Relaxed structures from a DFT study of interstitial F in a stack of monoclinic HfO2(010) between TiN(001) electrodes

They can include metastable forms and reference structures, such as a clean host or a free molecule. Learned potentials proposed many of the starting structures, and made any amorphous part.

A periodic cell (FHf56N60O112Ti60), relaxed in r2SCAN:
289
Lattice="10.59 0 0 3.6134 10.0883 0 0.1023 0.1834 29.9502" pbc="T T T"
N 9.424 0.22 0.041
Ti 7.393 0.618 0.021
N 5.303 1.058 0.014
Ti 9.711 2.345 0.03
Ti 5.71 3.169 0.01
Ti 1.49 4.101 0.048
N 12.427 6.141 0.009
Ti 6.278 7.383 0.001
N 10.719 8.64 0.038
Ti 12.704 8.226 0.15
Ti 4.476 9.819 0.054
N 3.264 1.484 2.046
Ti 7.736 2.776 2.04
N 5.647 3.183 2.037
Ti 3.579 3.615 2.026
Ti 9.436 0.265 2.137
N 7.382 0.66 2.114
Ti 5.317 1.027 2.084
Ti 1.217 1.907 2.067
N 9.771 2.352 2.077
N 1.533 4.014 2.097
Ti 10.081 4.47 2.083
N 8.021 4.881 2.054
Ti 5.966 5.311 2.056
N 3.901 5.701 2.075
Ti 12.431 6.1 2.128
N 10.382 6.548 2.11
Ti 8.322 6.962 2.078
N 6.273 7.373 2.086
Ti 4.228 7.781 2.08
N 12.743 8.223 2.118
Ti 10.661 8.633 2.147
N 8.619 9.04 2.092
Ti 6.571 9.455 2.103
N 4.513 9.893 2.101
N 7.857 2.888 4.009
Ti 5.611 3.283 3.987
N 5.179 0.926 4.054
N 9.422 0.25 4.237
Ti 7.393 0.613 4.198
Ti 3.273 1.497 4.201
N 1.225 1.915 4.192
Ti 9.766 2.356 4.193
N 3.609 3.585 4.217
Ti 1.557 4.022 4.2
N 10.09 4.459 4.234
Ti 8.024 4.87 4.224
N 5.96 5.264 4.224
Ti 3.908 5.679 4.248
N 12.437 6.119 4.245
N 8.322 6.952 4.238
Ti 6.256 7.339 4.226
N 4.21 7.792 4.206
Ti 12.74 8.224 4.248
Ti 8.618 9.026 4.227
N 6.555 9.458 4.226
Ti 4.507 9.893 4.197
Ti 10.38 6.555 4.265
N 10.682 8.658 4.268
F 6.421 2.074 5.319
Ti 9.466 0.24 6.338
N 3.286 1.497 6.332
Ti 1.235 1.929 6.302
N 9.747 2.346 6.335
N 6.262 7.369 6.349
Ti 4.221 7.789 6.325
N 12.751 8.221 6.346
N 4.521 9.897 6.322
Ti 3.585 3.594 6.393
N 1.536 4.016 6.352
Ti 10.061 4.448 6.404
N 7.996 4.849 6.365
Ti 5.944 5.28 6.407
N 3.894 5.697 6.362
Ti 12.426 6.108 6.378
N 10.378 6.538 6.363
Ti 8.323 6.942 6.422
Ti 10.68 8.621 6.42
N 8.627 9.064 6.363
Ti 6.575 9.474 6.364
N 7.47 0.536 6.503
Ti 5.27 1.011 6.455
Ti 7.762 2.815 6.494
N 5.51 3.369 6.755
Ti 3.237 1.509 8.422
N 1.23 1.917 8.381
Ti 9.819 2.262 8.41
Ti 1.545 3.992 8.419
Ti 3.89 5.708 8.439
Ti 10.433 6.513 8.401
Ti 6.185 7.363 8.408
N 4.212 7.801 8.419
Ti 12.822 8.266 8.394
Ti 8.62 9.13 8.413
Ti 4.521 9.895 8.391
N 9.486 0.233 8.507
Ti 7.411 0.765 8.478
N 5.323 1.069 8.49
N 7.698 2.77 8.512
Ti 7.936 4.792 8.451
N 3.506 3.584 8.553
N 10.063 4.432 8.608
N 12.437 6.151 8.575
N 8.352 6.953 8.569
N 10.676 8.657 8.585
N 6.571 9.446 8.56
Ti 5.578 3.144 8.692
N 5.935 5.3 8.651
O 3.2 1.331 10.466
O 9.942 2.243 10.499
O 3.835 5.646 10.533
O 6.388 7.334 10.529
O 4.52 9.875 10.472
O 7.726 0.626 10.576
O 12.088 4.249 10.632
O 7.987 4.921 10.626
O 12.658 8.341 10.587
O 5.225 3.35 10.702
O 10.443 6.58 10.706
Hf 8.34 6.901 10.716
Hf 10.654 8.937 10.741
O 8.589 8.986 10.746
Hf 9.997 4.145 10.787
Hf 6.43 9.497 10.785
Hf 12.615 6.304 10.902
Hf 9.716 0.323 11.176
Hf 5.711 5.255 11.266
Hf 3.208 3.066 11.37
O 5.256 6.67 12.622
O 1.669 2.66 12.711
O 9.704 4.202 12.82
O 11 9.004 12.813
O 6.29 9.338 12.843
O 9.322 1.389 12.933
O 4.185 1.716 12.893
O 4.092 4.275 12.857
O 6.745 4.305 12.906
O 12.554 6.18 12.892
O 8.523 6.822 12.871
O 3.344 9.114 12.871
Hf 4.809 8.066 13.804
Hf 10.728 2.72 13.863
Hf 5.431 3.032 13.866
Hf 9.902 7.825 14.008
Hf 8.234 5.024 14.134
Hf 3.748 0.288 14.262
Hf 2.89 5.185 14.321
Hf 12.693 9.963 14.298
O 5.563 1.196 14.89
O 9.975 6.119 14.944
O 10.751 1.035 14.998
O 4.481 6.272 15.032
O 1.498 3.81 15.237
O 8.59 8.847 15.161
O 4.209 3.727 15.406
O 9.431 3.714 15.382
O 6.828 3.765 15.352
O 11.244 8.743 15.395
O 5.985 8.876 15.365
O 3.32 8.721 15.476
O 7.289 6.258 15.589
O 8.172 1.142 15.718
O 2.815 1.253 15.687
O 12.565 6.208 15.831
Hf 6.458 0.155 16.393
Hf 10.879 5.114 16.445
Hf 5.59 5.197 16.381
Hf 4.725 10.164 16.483
Hf 8.165 2.881 16.844
Hf 7.316 7.92 16.811
Hf 2.872 2.921 16.879
Hf 12.616 7.908 16.926
O 6.437 1.836 17.521
O 1.148 1.853 17.521
O 5.632 6.9 17.519
O 10.864 6.859 17.554
O 8.749 9.301 17.783
O 4.307 4.304 17.89
O 9.591 4.262 17.9
O 3.464 9.326 17.95
O 1.658 4.283 17.965
O 6.947 4.293 17.96
O 6.124 9.331 17.969
O 11.39 9.328 18.001
O 3.799 1.848 18.317
O 8.235 6.87 18.311
O 9.069 1.828 18.351
O 2.957 6.876 18.388
Hf 5.54 2.919 19.006
Hf 10.808 2.89 19.02
Hf 4.694 7.928 19.037
Hf 9.954 7.937 18.999
Hf 8.233 5.128 19.441
Hf 7.397 10.199 19.425
Hf 2.958 5.138 19.462
Hf 12.671 10.194 19.459
O 5.53 1.165 20.098
O 10.803 1.16 20.094
O 4.693 6.187 20.105
O 9.96 6.206 20.116
O 6.829 3.744 20.474
O 1.528 3.759 20.46
O 5.957 8.819 20.464
O 8.603 8.818 20.53
O 11.244 8.798 20.501
O 9.461 3.742 20.557
O 4.186 3.754 20.571
O 3.317 8.804 20.566
O 2.882 1.156 20.901
O 7.301 6.207 20.886
O 12.645 6.204 20.947
O 8.165 1.152 20.97
Hf 1.12 0.155 21.588
Hf 5.618 5.142 21.604
Hf 10.896 5.149 21.571
Hf 10.037 10.219 21.608
Hf 2.902 2.853 22.043
Hf 7.313 7.922 21.99
Hf 12.626 7.946 22.025
Hf 8.228 2.859 22.107
O 1.161 1.873 22.677
O 10.933 6.837 22.742
O 5.581 6.89 22.699
O 6.463 1.803 22.817
O 9.612 4.351 23.025
O 1.752 4.266 23.09
O 4.322 4.288 23.101
O 6.946 4.254 23.097
O 6.125 9.346 23.067
O 8.729 9.349 23.077
O 11.407 9.314 23.117
O 3.448 9.407 23.052
O 8.254 6.864 23.421
O 9.276 1.836 23.536
O 3.741 1.836 23.597
O 2.953 6.971 23.583
Hf 10.887 3.054 24.204
Hf 9.943 7.91 24.157
Hf 4.71 8.112 24.158
Hf 5.469 2.907 24.267
Hf 3.003 5.218 24.538
Hf 8.178 5.155 24.587
Hf 7.341 10.079 24.625
Hf 12.621 10.111 24.646
O 5.2 1.253 25.518
O 11.863 4.797 25.453
O 4.737 6.556 25.516
O 0.915 1.829 25.616
O 9.376 3.78 25.618
O 6.801 3.923 25.594
O 9.625 6.352 25.566
O 8.558 8.719 25.579
O 11.153 8.881 25.561
O 5.865 9.068 25.607
O 7.97 1.355 25.749
O 4.136 3.959 25.702
O 3.299 8.864 25.683
Hf 10.004 10.15 26.609
Hf 6.034 5.433 26.907
Hf 10.528 4.86 27.04
Hf 7.915 2.858 27.214
Hf 8.497 7.267 27.216
Hf 4.559 8.121 27.215
Hf 1.167 1.813 27.602
O 8.14 5.064 27.712
O 6.437 7.362 27.734
O 3.19 1.804 27.772
Hf 3.717 3.736 27.752
O 4.114 5.918 27.828
O 9.89 2.788 27.858
O 5.835 3.501 27.856
O 1.646 4.027 27.864
O 10.393 6.655 27.91
O 4.498 9.981 27.921
O 7.349 1.059 28.039
O 8.906 9.151 27.962
N 4.282 7.984 29.735
N 7.822 2.973 29.828
Ti 3.403 1.535 29.935
N 1.296 2.052 29.871
N 3.689 3.783 29.861
N 10.178 4.645 29.906
Ti 8.146 5.071 29.927
N 6.063 5.475 29.92
Ti 3.99 5.979 29.921
Ti 10.511 6.75 29.924
N 8.425 7.145 29.851
Ti 8.752 9.257 29.928
N 6.68 9.638 29.94

A periodic cell (FHf56N60O112Ti60), relaxed in r2SCAN:
289
Lattice="10.59 0 0 3.6134 10.0883 0 0.1023 0.1834 29.9502" pbc="T T T"
N 9.423 0.211 0.045
Ti 7.389 0.615 0.026
N 5.319 1.046 0.033
Ti 3.302 1.35 0.002
Ti 5.712 3.135 0.032
Ti 1.491 4.083 0.048
Ti 8.037 4.868 0.002
N 12.428 6.122 0.001
Ti 6.29 7.371 -0.003
N 10.72 8.632 0.044
N 6.585 9.446 -0.001
Ti 4.487 9.806 0.049
Ti 9.711 2.325 0.051
Ti 12.703 8.215 0.14
N 5.652 3.159 2.035
Ti 3.581 3.594 2.034
Ti 9.44 0.233 2.133
N 7.389 0.639 2.112
Ti 5.326 1.034 2.116
N 3.277 1.469 2.065
Ti 1.224 1.88 2.071
N 9.762 2.332 2.092
Ti 7.722 2.749 2.086
N 1.53 4 2.09
Ti 10.072 4.454 2.084
N 8.02 4.851 2.07
Ti 5.968 5.281 2.072
N 3.902 5.686 2.064
Ti 12.429 6.097 2.117
N 10.383 6.531 2.106
Ti 8.332 6.944 2.086
N 6.278 7.36 2.067
Ti 4.226 7.773 2.062
N 12.746 8.206 2.109
Ti 10.674 8.616 2.147
N 8.634 9.037 2.105
Ti 6.586 9.451 2.107
N 4.522 9.876 2.095
Ti 5.644 3.158 3.992
N 9.448 0.221 4.215
Ti 7.386 0.653 4.244
N 5.337 1.069 4.228
Ti 3.298 1.503 4.205
N 1.232 1.895 4.182
Ti 9.761 2.33 4.179
N 7.688 2.743 4.224
N 3.607 3.573 4.21
Ti 1.541 3.998 4.175
N 10.068 4.425 4.227
Ti 8.012 4.825 4.194
N 5.957 5.246 4.193
Ti 3.899 5.661 4.187
N 12.437 6.097 4.232
Ti 10.374 6.515 4.249
N 8.328 6.938 4.224
Ti 6.265 7.363 4.175
N 4.215 7.783 4.189
Ti 12.75 8.199 4.221
N 10.692 8.624 4.249
Ti 8.643 9.034 4.216
N 6.581 9.467 4.218
Ti 4.534 9.883 4.186
F 5.645 3.098 6.172
Ti 5.971 5.441 6.237
Ti 9.454 0.207 6.308
N 7.393 0.644 6.333
Ti 5.332 0.879 6.328
N 3.305 1.491 6.311
Ti 1.196 1.895 6.277
N 9.777 2.312 6.301
Ti 7.854 2.7 6.338
N 1.522 4.006 6.321
N 8 4.817 6.326
N 3.899 5.663 6.307
N 10.387 6.521 6.348
N 6.271 7.384 6.315
Ti 4.206 7.756 6.321
N 12.754 8.201 6.327
N 8.636 9.012 6.327
Ti 6.563 9.414 6.34
N 4.528 9.876 6.305
Ti 3.439 3.621 6.352
Ti 10.11 4.428 6.395
Ti 12.439 6.113 6.357
Ti 8.351 6.966 6.405
Ti 10.696 8.62 6.38
N 5.847 4.631 8.061
Ti 7.427 0.723 8.383
N 5.346 1.071 8.434
Ti 3.254 1.509 8.37
N 1.238 1.896 8.37
Ti 9.818 2.243 8.387
Ti 1.543 3.944 8.411
Ti 7.851 4.74 8.417
Ti 3.961 5.604 8.407
Ti 10.416 6.492 8.387
Ti 6.181 7.408 8.425
N 4.207 7.787 8.422
Ti 12.834 8.245 8.381
Ti 8.624 9.106 8.381
Ti 4.518 9.904 8.381
N 9.478 0.212 8.473
N 7.668 2.712 8.451
N 3.591 3.498 8.505
N 10.03 4.405 8.579
N 12.47 6.114 8.552
N 8.349 6.93 8.557
N 10.686 8.641 8.554
N 6.579 9.452 8.552
Ti 5.619 2.928 9.059
N 5.949 5.477 9.176
O 3.218 1.37 10.445
O 7.725 0.613 10.533
O 9.922 2.217 10.471
O 4.525 9.893 10.472
O 12.048 4.211 10.592
O 8.064 4.898 10.632
O 3.726 5.359 10.578
O 6.405 7.409 10.609
O 12.673 8.318 10.576
O 10.453 6.578 10.684
Hf 8.33 6.881 10.697
Hf 10.659 8.923 10.712
O 8.607 8.986 10.711
Hf 9.985 4.117 10.78
Hf 6.443 9.534 10.8
O 5.297 3.233 10.874
Hf 12.593 6.28 10.878
Hf 9.706 0.321 11.175
Hf 3.153 3.096 11.392
Hf 5.618 5.291 11.364
O 4.979 6.757 12.542
O 1.637 2.658 12.689
O 9.693 4.202 12.824
O 10.987 9.012 12.797
O 9.297 1.417 12.934
O 4.143 1.721 12.93
O 4.084 4.269 12.888
O 6.711 4.395 12.946
O 12.503 6.136 12.873
O 8.516 6.832 12.875
O 3.315 9.162 12.878
O 6.273 9.347 12.86
Hf 4.767 8.129 13.82
Hf 10.717 2.737 13.874
Hf 5.427 3.031 13.876
Hf 9.898 7.839 14.002
Hf 8.25 5.042 14.146
Hf 3.741 0.291 14.286
Hf 2.896 5.227 14.321
Hf 12.67 9.999 14.304
O 5.564 1.202 14.901
O 9.985 6.135 14.944
O 10.746 1.049 15
O 4.507 6.297 15.027
O 1.508 3.834 15.228
O 8.589 8.852 15.172
O 4.218 3.745 15.415
O 9.441 3.728 15.396
O 6.836 3.768 15.358
O 11.239 8.764 15.394
O 5.981 8.897 15.384
O 3.312 8.74 15.471
O 7.301 6.268 15.605
O 8.169 1.161 15.734
O 2.813 1.271 15.704
O 12.572 6.232 15.837
Hf 6.455 0.165 16.409
Hf 10.885 5.129 16.45
Hf 5.597 5.209 16.385
Hf 4.723 10.188 16.497
Hf 7.314 7.933 16.823
Hf 2.876 2.943 16.886
Hf 8.165 2.899 16.858
Hf 12.614 7.928 16.933
O 1.144 1.877 17.525
O 6.435 1.851 17.532
O 5.631 6.912 17.527
O 10.862 6.877 17.556
O 8.745 9.315 17.794
O 4.309 4.32 17.898
O 9.594 4.279 17.908
O 1.66 4.302 17.968
O 6.948 4.308 17.969
O 3.46 9.34 17.952
O 6.119 9.347 17.982
O 11.387 9.343 18.009
O 3.795 1.864 18.327
O 8.233 6.885 18.324
O 9.067 1.843 18.363
O 2.953 6.894 18.396
Hf 5.539 2.932 19.017
Hf 10.806 2.904 19.03
Hf 4.693 7.94 19.045
Hf 9.953 7.947 19.009
Hf 3.782 0.124 19.436
Hf 9.057 0.119 19.469
Hf 8.233 5.14 19.451
Hf 2.959 5.153 19.47
O 5.528 1.176 20.108
O 10.804 1.171 20.1
O 4.694 6.199 20.113
O 9.963 6.216 20.123
O 1.529 3.771 20.465
O 6.828 3.755 20.482
O 5.957 8.828 20.474
O 8.602 8.829 20.539
O 11.244 8.808 20.509
O 4.185 3.767 20.58
O 9.46 3.753 20.567
O 3.315 8.817 20.574
O 2.88 1.166 20.91
O 7.302 6.216 20.897
O 8.163 1.162 20.979
O 12.646 6.214 20.955
Hf 6.423 0.139 21.618
Hf 1.12 0.163 21.597
Hf 5.618 5.152 21.615
Hf 10.896 5.157 21.582
Hf 7.312 7.931 22.002
Hf 12.627 7.954 22.036
Hf 2.902 2.863 22.053
Hf 8.228 2.868 22.118
O 1.16 1.883 22.683
O 10.931 6.846 22.75
O 5.58 6.898 22.709
O 6.462 1.81 22.826
O 9.612 4.359 23.035
O 1.752 4.275 23.097
O 4.322 4.296 23.112
O 6.946 4.261 23.105
O 11.406 9.321 23.126
O 3.448 9.413 23.061
O 6.123 9.355 23.076
O 8.729 9.353 23.087
O 8.25 6.87 23.433
O 9.276 1.841 23.543
O 3.74 1.841 23.603
O 2.951 6.975 23.593
Hf 10.887 3.059 24.212
Hf 9.941 7.913 24.169
Hf 4.709 8.118 24.172
Hf 5.467 2.909 24.276
Hf 3.004 5.223 24.551
Hf 8.176 5.16 24.599
Hf 7.34 10.082 24.636
Hf 12.622 10.114 24.655
O 5.198 1.255 25.527
O 11.862 4.796 25.462
O 4.735 6.556 25.526
O 0.911 1.828 25.62
O 9.375 3.778 25.627
O 6.8 3.924 25.602
O 9.625 6.352 25.575
O 8.556 8.721 25.59
O 11.153 8.883 25.571
O 5.867 9.068 25.615
O 7.963 1.358 25.748
O 4.134 3.954 25.709
O 3.297 8.865 25.694
Hf 10.001 10.149 26.619
Hf 6.04 5.425 26.927
Hf 10.528 4.851 27.051
Hf 7.918 2.853 27.212
Hf 8.5 7.263 27.231
Hf 4.554 8.107 27.231
Hf 1.168 1.807 27.607
O 8.141 5.052 27.723
O 6.438 7.358 27.744
O 3.194 1.79 27.778
Hf 3.723 3.719 27.755
O 4.117 5.9 27.832
O 9.885 2.775 27.868
O 5.841 3.485 27.865
O 1.649 4.012 27.867
O 10.397 6.646 27.916
O 4.504 9.975 27.924
O 7.359 1.055 28.043
O 8.911 9.147 27.974
N 4.287 7.97 29.719
N 8.428 7.132 29.848
N 1.298 2.039 29.871
N 7.821 2.949 29.867
N 3.696 3.761 29.866
N 10.177 4.627 29.912
N 6.07 5.459 29.921
Ti 4 5.954 29.928
Ti 10.508 6.732 29.926
Ti 8.762 9.254 29.947

A periodic cell (FHf56N60O112Ti60), relaxed in r2SCAN:
289
Lattice="10.59 0 0 3.6134 10.0883 0 0.1023 0.1834 29.9502" pbc="T T T"
N 9.422 0.211 0.041
Ti 7.387 0.612 0.028
N 5.319 1.045 0.037
Ti 3.304 1.344 0.007
Ti 5.72 3.141 0.037
Ti 1.486 4.08 0.047
Ti 8.035 4.871 0.002
N 12.429 6.121 0.001
Ti 6.288 7.369 0.001
N 10.72 8.632 0.047
Ti 8.655 9.065 -0.002
Ti 9.707 2.322 0.053
Ti 12.707 8.218 0.141
Ti 4.491 9.805 0.05
N 5.651 3.159 2.044
Ti 3.582 3.596 2.046
Ti 9.443 0.233 2.131
N 7.391 0.641 2.113
Ti 5.327 1.033 2.12
N 3.277 1.469 2.061
Ti 1.227 1.88 2.075
N 9.762 2.331 2.093
Ti 7.718 2.758 2.091
N 1.528 4 2.085
Ti 10.072 4.453 2.092
N 8.018 4.853 2.083
Ti 5.971 5.281 2.072
N 3.904 5.685 2.068
Ti 12.426 6.096 2.116
N 10.381 6.53 2.107
Ti 8.331 6.94 2.09
N 6.28 7.357 2.078
Ti 4.226 7.767 2.066
N 12.748 8.205 2.11
Ti 10.675 8.614 2.148
N 8.634 9.037 2.109
Ti 6.585 9.453 2.105
N 4.521 9.874 2.096
Ti 5.654 3.168 4.003
N 9.448 0.218 4.215
Ti 7.386 0.652 4.244
N 5.34 1.075 4.236
Ti 3.298 1.484 4.183
N 1.229 1.892 4.18
Ti 9.761 2.324 4.181
N 7.689 2.745 4.227
N 3.607 3.571 4.197
Ti 1.53 4.006 4.173
N 10.063 4.428 4.226
Ti 7.994 4.832 4.231
N 5.955 5.245 4.223
Ti 3.914 5.675 4.191
N 12.435 6.101 4.228
Ti 10.369 6.519 4.247
N 8.326 6.938 4.23
Ti 6.271 7.341 4.202
N 4.22 7.775 4.192
Ti 12.751 8.2 4.22
N 10.69 8.626 4.248
Ti 8.638 9.043 4.22
N 6.582 9.461 4.222
Ti 4.534 9.877 4.183
F 5.668 3.152 6.217
Ti 9.46 0.206 6.307
N 7.393 0.648 6.33
Ti 5.322 0.892 6.338
N 3.304 1.473 6.313
Ti 1.209 1.886 6.28
N 9.785 2.31 6.299
Ti 7.863 2.691 6.33
Ti 3.426 3.628 6.256
N 1.508 4.007 6.329
N 7.98 4.818 6.344
N 3.907 5.666 6.318
N 10.388 6.527 6.344
N 6.267 7.373 6.31
Ti 4.21 7.769 6.31
N 12.754 8.203 6.324
N 8.633 9.024 6.33
N 4.531 9.877 6.303
Ti 10.098 4.433 6.373
Ti 5.957 5.42 6.371
Ti 12.448 6.111 6.365
Ti 8.348 6.982 6.392
Ti 10.692 8.633 6.374
Ti 6.562 9.408 6.351
N 4.077 3.433 8.147
Ti 7.438 0.719 8.378
Ti 3.274 1.571 8.442
N 1.235 1.885 8.364
Ti 9.824 2.246 8.381
N 7.674 2.745 8.43
Ti 1.473 4.016 8.427
Ti 7.916 4.758 8.383
Ti 3.9 5.612 8.432
Ti 10.422 6.515 8.379
Ti 6.192 7.308 8.386
N 4.214 7.752 8.389
Ti 12.825 8.235 8.38
Ti 8.617 9.114 8.387
Ti 4.522 9.899 8.37
N 9.488 0.212 8.466
N 5.381 1.067 8.464
N 8.345 6.926 8.544
N 10.681 8.658 8.546
N 6.576 9.447 8.533
N 10.044 4.417 8.597
N 5.965 5.177 8.585
N 12.432 6.143 8.576
Ti 5.784 2.978 9.073
N 3.243 3.579 9.265
O 7.721 0.642 10.527
O 3.276 1.227 10.494
O 9.925 2.231 10.469
O 3.887 5.798 10.547
O 6.383 7.276 10.515
O 4.506 9.867 10.455
O 7.982 4.905 10.608
O 12.644 8.361 10.569
O 12.005 4.321 10.737
O 10.439 6.626 10.691
Hf 8.36 6.877 10.693
O 8.578 8.958 10.706
Hf 10.643 8.955 10.71
Hf 9.969 4.125 10.805
Hf 6.402 9.433 10.772
O 5.382 3.284 10.874
Hf 12.617 6.315 10.915
Hf 9.702 0.321 11.17
Hf 5.689 5.327 11.334
Hf 3.178 2.982 11.392
O 1.602 2.549 12.65
O 5.306 6.706 12.687
O 9.685 4.193 12.83
O 4.058 4.287 12.831
O 10.98 9.029 12.794
O 6.284 9.347 12.847
O 9.29 1.394 12.93
O 4.18 1.722 12.914
O 12.575 6.253 12.916
O 8.53 6.822 12.861
O 3.338 9.131 12.871
O 6.731 4.366 12.952
Hf 4.796 8.107 13.839
Hf 10.716 2.709 13.861
Hf 5.426 3.049 13.861
Hf 9.901 7.834 13.993
Hf 8.238 5.039 14.156
Hf 3.745 0.29 14.268
Hf 2.893 5.221 14.326
Hf 12.675 9.971 14.294
O 5.56 1.211 14.897
O 9.98 6.132 14.944
O 10.738 1.034 15
O 4.478 6.291 15.05
O 1.497 3.82 15.202
O 8.588 8.852 15.157
O 4.207 3.744 15.397
O 9.431 3.721 15.395
O 6.825 3.765 15.367
O 11.239 8.749 15.389
O 5.981 8.891 15.379
O 3.311 8.728 15.479
O 7.293 6.265 15.606
O 8.168 1.147 15.725
O 2.808 1.263 15.688
O 12.562 6.21 15.847
Hf 6.453 0.162 16.394
Hf 10.877 5.116 16.444
Hf 5.591 5.202 16.39
Hf 4.717 10.178 16.496
Hf 7.315 7.927 16.824
Hf 2.874 2.929 16.878
Hf 8.162 2.886 16.853
Hf 12.609 7.914 16.932
O 6.434 1.839 17.53
O 1.143 1.867 17.519
O 5.631 6.907 17.529
O 10.855 6.864 17.555
O 8.745 9.306 17.786
O 4.306 4.308 17.89
O 9.59 4.268 17.908
O 1.658 4.287 17.96
O 6.945 4.298 17.97
O 3.459 9.331 17.955
O 6.118 9.34 17.977
O 11.386 9.332 18.005
O 3.793 1.854 18.318
O 8.23 6.877 18.322
O 9.067 1.832 18.358
O 2.951 6.884 18.395
Hf 5.538 2.922 19.014
Hf 10.804 2.895 19.027
Hf 4.691 7.932 19.044
Hf 9.951 7.94 19.005
Hf 8.231 5.131 19.449
Hf 7.394 10.205 19.432
Hf 2.955 5.143 19.466
Hf 12.668 10.197 19.465
O 5.526 1.168 20.105
O 10.803 1.162 20.097
O 4.691 6.189 20.11
O 9.96 6.209 20.122
O 6.827 3.746 20.481
O 1.527 3.764 20.461
O 5.955 8.821 20.471
O 8.6 8.822 20.536
O 11.242 8.8 20.506
O 9.459 3.744 20.564
O 4.183 3.758 20.576
O 3.314 8.808 20.573
O 2.879 1.159 20.906
O 7.299 6.208 20.895
O 8.162 1.154 20.976
O 12.644 6.206 20.953
Hf 1.118 0.156 21.595
Hf 5.616 5.144 21.612
Hf 10.895 5.15 21.579
Hf 10.035 10.219 21.616
Hf 7.311 7.923 21.999
Hf 12.626 7.946 22.034
Hf 2.901 2.855 22.05
Hf 8.227 2.859 22.116
O 1.16 1.875 22.681
O 10.931 6.838 22.748
O 5.579 6.891 22.706
O 6.462 1.802 22.824
O 9.611 4.351 23.032
O 1.751 4.267 23.095
O 4.321 4.288 23.109
O 6.945 4.254 23.104
O 6.123 9.348 23.074
O 8.729 9.346 23.085
O 11.405 9.313 23.124
O 3.447 9.406 23.06
O 8.251 6.863 23.431
O 9.276 1.834 23.542
O 3.74 1.834 23.601
O 2.951 6.969 23.591
Hf 10.887 3.052 24.21
Hf 9.941 7.907 24.168
Hf 4.709 8.112 24.17
Hf 5.467 2.903 24.273
Hf 3.005 5.217 24.548
Hf 8.176 5.154 24.596
Hf 7.341 10.076 24.634
Hf 12.621 10.106 24.654
O 5.198 1.249 25.526
O 11.864 4.794 25.46
O 4.734 6.551 25.525
O 0.915 1.828 25.622
O 9.376 3.774 25.625
O 6.801 3.916 25.6
O 9.624 6.347 25.574
O 8.557 8.716 25.59
O 11.153 8.877 25.57
O 5.867 9.062 25.614
O 7.966 1.351 25.75
O 4.136 3.95 25.708
O 3.298 8.86 25.693
Hf 10.002 10.145 26.618
Hf 6.039 5.42 26.921
Hf 10.53 4.848 27.047
Hf 7.919 2.849 27.212
Hf 8.5 7.259 27.231
Hf 4.556 8.104 27.232
Hf 1.168 1.805 27.61
O 8.139 5.049 27.724
O 6.439 7.351 27.743
O 3.194 1.789 27.782
Hf 3.725 3.716 27.757
O 4.12 5.895 27.834
O 9.886 2.775 27.869
O 5.841 3.485 27.869
O 1.65 4.012 27.868
O 10.395 6.641 27.916
O 4.505 9.972 27.923
O 7.355 1.055 28.044
O 8.913 9.143 27.975
N 4.288 7.968 29.717
N 8.427 7.131 29.849
N 1.297 2.041 29.874
N 7.821 2.949 29.871
N 3.694 3.763 29.866
N 10.176 4.627 29.92
N 6.071 5.455 29.932
Ti 3.998 5.956 29.932
Ti 10.511 6.731 29.929
N 6.689 9.624 29.947
